Relaxed crystal structures

La2AlCr2N5 (Cmmm), relaxed in r2SCAN:
{"group": "Cmmm", "cell": {"a": 3.819, "b": 19.387, "c": 3.778}, "sites": [["La", "4i", 0, 0.1031, 0], ["Al", "2c", 0.5, 0, 0.5], ["Cr", "4j", 0, 0.2973, 0.5], ["N", "2b", 0.5, 0, 0], ["N", "4j", 0, 0.1993, 0.5], ["N", "4j", 0, 0.4004, 0.5]]}

La2AlCr2N5 (Cmcm), relaxed in r2SCAN:
{"group": "Cmcm", "cell": {"a": 17.141, "b": 5.493, "c": 5.515}, "sites": [["La", "8g", 0.1078, 0.2293, 0.25], ["Al", "4c", 0, 0.7847, 0.25], ["Cr", "8g", 0.2147, 0.7313, 0.25], ["N", "4a", 0, 0, 0], ["N", "8e", 0.2328, 0, 0], ["N", "8g", 0.1027, 0.661, 0.25]]}

La2Ga2AlN5 (Pnma), no spin, relaxed in r2SCAN:
{"group": "Pnma", "cell": {"a": 5.889, "b": 16.888, "c": 5.762}, "sites": [["La", "8d", 0.1564, 0.1407, 0.0114], ["Ga", "8d", 0.1739, 0.0501, 0.5453], ["Al", "4c", 0.1661, 0.25, 0.5656], ["N", "4c", 0.3697, 0.25, 0.8205], ["N", "8d", 0.1277, 0.5321, 0.3114], ["N", "8d", 0.2252, 0.1531, 0.4127]]}

La2AlCr2N5 (P-1), relaxed in r2SCAN:
{"group": "P-1", "cell": {"a": 32.281, "b": 5.752, "c": 5.734, "alpha": 90.24, "beta": 93.64, "gamma": 87.35}, "sites": [["Cr", "2i", 0.036, 0.8708, 0.8851], ["Cr", "2i", 0.0304, 0.854, 0.3976], ["Cr", "2i", 0.0307, 0.356, 0.8974], ["Cr", "2i", 0.0352, 0.3688, 0.3842], ["N", "2i", 0.0294, 0.1076, 0.1445], ["N", "2i", 0.0303, 0.6092, 0.6448], ["N", "2i", 0.0351, 0.6184, 0.1359], ["N", "2i", 0.033, 0.1173, 0.6349], ["N", "2i", 0.102, 0.8452, 0.9188], ["N", "2i", 0.1008, 0.8309, 0.4287], ["N", "2i", 0.0953, 0.3282, 0.9269], ["N", "2i", 0.098, 0.3452, 0.4175], ["Cr", "2i", 0.1078, 0.5791, 0.1632], ["Cr", "2i", 0.1092, 0.1028, 0.6656], ["Cr", "2i", 0.0885, 0.0731, 0.1885], ["Cr", "2i", 0.0888, 0.5829, 0.6872], ["N", "2i", 0.1741, 0.4965, 0.1846], ["N", "2i", 0.1737, 0.1699, 0.6854], ["La", "2i", 0.1729, 0.0932, 0.1091], ["La", "2i", 0.1731, 0.5812, 0.6066], ["Al", "2i", 0.2267, 0.6236, 0.1526], ["Al", "2i", 0.2267, 0.0178, 0.6541], ["N", "2i", 0.2271, 0.8586, 0.3771], ["N", "2i", 0.2274, 0.7818, 0.8764], ["N", "2i", 0.2808, 0.472, 0.2088], ["N", "2i", 0.2806, 0.1428, 0.7086], ["La", "2i", 0.2818, 0.0554, 0.1554], ["La", "2i", 0.282, 0.5583, 0.6547], ["La", "2i", 0.3541, 0.5362, 0.1823], ["La", "2i", 0.3541, 0.0405, 0.6821], ["N", "2i", 0.3549, 0.9516, 0.2366], ["N", "2i", 0.3551, 0.6252, 0.737], ["Al", "2i", 0.4088, 0.0748, 0.2209], ["Al", "2i", 0.4088, 0.4732, 0.7214], ["N", "2i", 0.4083, 0.303, 0.4507], ["N", "2i", 0.4084, 0.2454, 0.9508], ["N", "2i", 0.4632, 0.9281, 0.2662], ["N", "2i", 0.4633, 0.5913, 0.7658], ["La", "2i", 0.4632, 0.509, 0.2279], ["La", "2i", 0.4632, 0.0101, 0.7275]]}

La2AlN3 (Cmc21), no spin, relaxed in r2SCAN:
{"group": "Cmc2_1", "cell": {"a": 11.596, "b": 5.848, "c": 5.729}, "sites": [["La", "8b", 0.1501, 0.2532, 0.22], ["Al", "4a", 0, 0.8042, 0.2378], ["N", "4a", 0, 0.0366, 0.4616], ["N", "8b", 0.1483, 0.6644, 0.2744]]}

La2AlCr2N5 (P-1), relaxed in r2SCAN:
{"group": "P-1", "cell": {"a": 5.394, "b": 18.365, "c": 5.4, "alpha": 89.75, "beta": 84.47, "gamma": 91.91}, "sites": [["Al", "2i", 0.1684, 0.0437, 0.5843], ["Al", "2i", 0.6661, 0.0467, 0.9273], ["N", "2i", 0.8225, 0.0365, 0.6201], ["N", "2i", 0.3222, 0.0338, 0.8711], ["N", "2i", 0.2218, 0.1473, 0.4905], ["N", "2i", 0.7138, 0.1457, 0.0165], ["La", "2i", 0.2152, 0.1542, 0.0138], ["La", "2i", 0.7059, 0.1531, 0.4909], ["Cr", "2i", 0.2194, 0.2537, 0.5086], ["Cr", "2i", 0.7272, 0.2545, 0.0001], ["N", "2i", 0.4676, 0.2571, 0.7543], ["N", "2i", 0.9748, 0.2599, 0.2614], ["La", "2i", 0.2347, 0.3552, 0.0042], ["La", "2i", 0.7332, 0.3555, 0.5022], ["N", "2i", 0.2365, 0.367, 0.5059], ["N", "2i", 0.7351, 0.3677, 0.9986], ["Cr", "2i", 0.246, 0.4658, 0.5018], ["Cr", "2i", 0.7467, 0.4663, 0.9995], ["N", "2i", 0.5007, 0.5096, 0.2505], ["N", "2i", 0.9978, 0.4885, 0.2515]]}

La2AlCr2N5 (P-1), relaxed in r2SCAN:
{"group": "P-1", "cell": {"a": 5.738, "b": 6.063, "c": 34.061, "alpha": 91.14, "beta": 89.72, "gamma": 61.05}, "sites": [["La", "2i", 0.8473, 0.794, 0.0266], ["La", "2i", 0.5273, 0.4218, 0.053], ["La", "2i", 0.9941, 0.4267, 0.1228], ["La", "2i", 0.2893, 0.8071, 0.1514], ["La", "2i", 0.5938, 0.2253, 0.2049], ["La", "2i", 0.8963, 0.6089, 0.2265], ["La", "2i", 0.3611, 0.5913, 0.3021], ["La", "2i", 0.0165, 0.2767, 0.3221], ["Al", "2i", 0.2368, 1.0085, 0.0582], ["Al", "2i", 0.6866, 1.0171, 0.1176], ["Al", "2i", 0.1983, 1.0049, 0.2389], ["Al", "2i", 0.6701, 0.9648, 0.301], ["Cr", "2i", 0.7806, 0.7314, 0.3884], ["Cr", "2i", 0.2824, 0.715, 0.4008], ["Cr", "2i", 0.7514, 0.2395, 0.3971], ["Cr", "2i", 0.2959, 0.2258, 0.399], ["Cr", "2i", 0.0846, 0.0787, 0.4631], ["Cr", "2i", 0.604, 0.0661, 0.4676], ["Cr", "2i", 0.0785, 0.5809, 0.4632], ["Cr", "2i", 0.6021, 0.5733, 0.4674], ["N", "2i", 0.3158, 0.8021, 0.012], ["N", "2i", 0.1324, 0.3513, 0.0467], ["N", "2i", 0.958, 1.015, 0.0871], ["N", "2i", 0.5499, 0.8378, 0.0881], ["N", "2i", 0.4447, 0.3596, 0.1317], ["N", "2i", 0.8237, 0.8198, 0.1621], ["N", "2i", 0.0461, 0.2044, 0.1939], ["N", "2i", 0.409, 0.6649, 0.2206], ["N", "2i", 0.9499, 0.9909, 0.2748], ["N", "2i", 0.3625, 0.1721, 0.2686], ["N", "2i", 0.7486, 0.6356, 0.2907], ["N", "2i", 0.6123, 0.0547, 0.3569], ["N", "2i", 0.1248, 0.5486, 0.3654], ["N", "2i", 0.6121, 0.555, 0.3668], ["N", "2i", 0.9353, 0.3906, 0.4299], ["N", "2i", 0.4343, 0.401, 0.4326], ["N", "2i", 0.9216, 0.9041, 0.4293], ["N", "2i", 0.4374, 0.9007, 0.4321], ["N", "2i", 0.2465, 0.7481, 0.4985], ["N", "2i", 0.2445, 0.2521, 0.4989]]}

La2AlCr2N5 (P21/c), relaxed in r2SCAN:
{"group": "P2_1/c", "cell": {"a": 34.396, "b": 5.413, "c": 5.83, "beta": 92.67}, "sites": [["La", "4e", 0.038, 0.0147, 0.2846], ["La", "4e", 0.1762, 0.5149, 0.0986], ["La", "4e", 0.2527, 0.007, 0.1643], ["La", "4e", 0.4023, 0.009, 0.5086], ["Al", "4e", 0.0848, 0.5512, 0.2684], ["Al", "4e", 0.1296, 0.0508, 0.1138], ["Cr", "4e", 0.3011, 0.539, 0.1508], ["Cr", "4e", 0.3446, 0.0429, 1.0008], ["Cr", "4e", 0.4507, 0.5008, 0.5431], ["Cr", "4e", 0.4924, 0.5934, 0.1837], ["N", "4e", 0.0322, 0.0387, 0.7202], ["N", "4e", 0.0943, 0.7078, 0.5542], ["N", "4e", 0.1201, 0.2075, 0.8278], ["N", "4e", 0.1821, 0.5399, 0.6615], ["N", "4e", 0.2474, 0.0274, 0.6126], ["N", "4e", 0.3075, 0.709, 0.4357], ["N", "4e", 0.3362, 0.219, 0.7205], ["N", "4e", 0.3941, 0.5404, 0.5333], ["N", "4e", 0.4563, 0.1911, 0.745], ["N", "4e", 0.4641, 0.669, 0.8697]]}
